Relaxed structures: Im-3m V(100) on R-3m CuRhO2(01-12)

2 cells of V(100) on 1 of CuRhO2(01-12), with [001] along [2-1-10]; the film is strained by +3.1% and +0.1% in the plane and −1.5% along its normal. The learned potential PET-MAD placed the film on the substrate, for up to three pairs of terminations. DFT then relaxed up to 6 Å on each side of the interface, with the rest of the substrate held and the rest of the film rigid, and the same atoms of each slab alone.

The interface (9 Cu, 18 O, 9 Rh and 16 V atoms), relaxed in r2SCAN+rVV10:
52
Lattice="3.0719 0 0 0 5.9614 0 0 0 46.08" pbc="T T F"
O 3.068 1.341 6.555
Rh 1.532 2.519 7.028
Cu 3.068 5.627 7.216
O 3.068 3.828 7.548
O 1.537 2.162 8.99
Cu 1.539 0.379 9.452
Rh 3.071 3.388 9.544
O 1.535 4.618 10.09
O 0 2.958 11.552
Cu 0 1.212 12.096
Rh 1.536 4.193 12.096
O 0 5.429 12.64
O 1.536 3.749 14.092
Cu 1.536 2.004 14.636
Rh 0 4.985 14.636
O 1.536 0.259 15.18
O 0 4.541 16.632
Cu 0 2.796 17.176
Rh 1.536 5.776 17.176
O 0 1.05 17.72
O 1.536 5.332 19.172
Rh 0 0.606 19.716
Cu 1.536 3.587 19.716
O 1.536 1.841 20.26
O 0 0.163 21.712
Rh 1.536 1.398 22.256
Cu 0 4.378 22.256
O 0 2.633 22.8
O 1.538 0.864 24.204
Cu 1.538 5.05 24.786
Rh 0.002 2.082 24.87
O 1.538 3.306 25.454
Cu 0.004 0.298 26.574
O 0.007 1.959 27.608
O 0.007 4.673 27.633
Rh 1.543 3.323 27.734
V 0.009 1.79 29.465
V 0.009 4.834 29.484
V 1.548 3.312 30.822
V 1.548 0.335 30.862
V 0.016 1.845 32.338
V 0.016 4.789 32.343
V 1.556 0.332 33.827
V 1.556 3.31 33.82
V 0.023 1.82 35.266
V 0.023 4.801 35.266
V 1.558 0.328 36.769
V 1.558 3.309 36.769
V 0.022 1.817 38.251
V 0.022 4.797 38.251
V 1.556 0.325 39.55
V 1.556 3.306 39.55

The slab of R-3m CuRhO2(01-12) alone (9 Cu, 18 O and 9 Rh atoms), relaxed in r2SCAN+rVV10:
36
Lattice="3.0719 0 0 0 5.9614 0 0 0 34.56" pbc="T T F"
O 3.068 1.341 6.66
Rh 1.532 2.519 7.133
Cu 3.068 5.627 7.32
O 3.068 3.828 7.653
O 1.537 2.162 9.095
Cu 1.539 0.379 9.557
Rh 3.071 3.388 9.649
O 1.535 4.618 10.194
O 0 2.958 11.657
Cu 0 1.212 12.2
Rh 1.536 4.193 12.2
O 0 5.429 12.745
O 1.536 3.749 14.196
Cu 1.536 2.004 14.74
Rh 0 4.985 14.74
O 1.536 0.259 15.284
O 0 4.541 16.736
Cu 0 2.796 17.28
Rh 1.536 5.776 17.28
O 0 1.05 17.824
O 1.536 5.332 19.276
Rh 0 0.606 19.82
Cu 1.536 3.587 19.82
O 1.536 1.841 20.364
O 0 0.163 21.816
Rh 1.536 1.398 22.36
Cu 0 4.378 22.36
O 0 2.633 22.904
O 1.536 0.971 24.363
Rh 3.072 2.201 24.911
Cu 1.536 5.215 25.015
O 1.535 3.425 25.458
O 3.071 1.758 26.895
Cu 3.071 5.924 27.227
Rh 1.535 3.063 27.417
O 3.071 4.244 27.871

The strained slab of Im-3m V(100) alone (16 V atoms), relaxed in r2SCAN+rVV10:
16
Lattice="3.0719 0 0 0 5.9614 0 0 0 23.04" pbc="T T F"
V 0.029 1.791 6.566
V 0.029 4.771 6.566
V 1.566 0.302 7.817
V 1.566 3.282 7.817
V 0.031 1.793 9.289
V 0.031 4.774 9.289
V 1.568 0.304 10.796
V 1.568 3.285 10.796
V 0.033 1.796 12.228
V 0.033 4.776 12.228
V 1.568 0.304 13.731
V 1.568 3.285 13.731
V 0.032 1.792 15.214
V 0.032 4.773 15.214
V 1.566 0.301 16.513
V 1.566 3.281 16.513
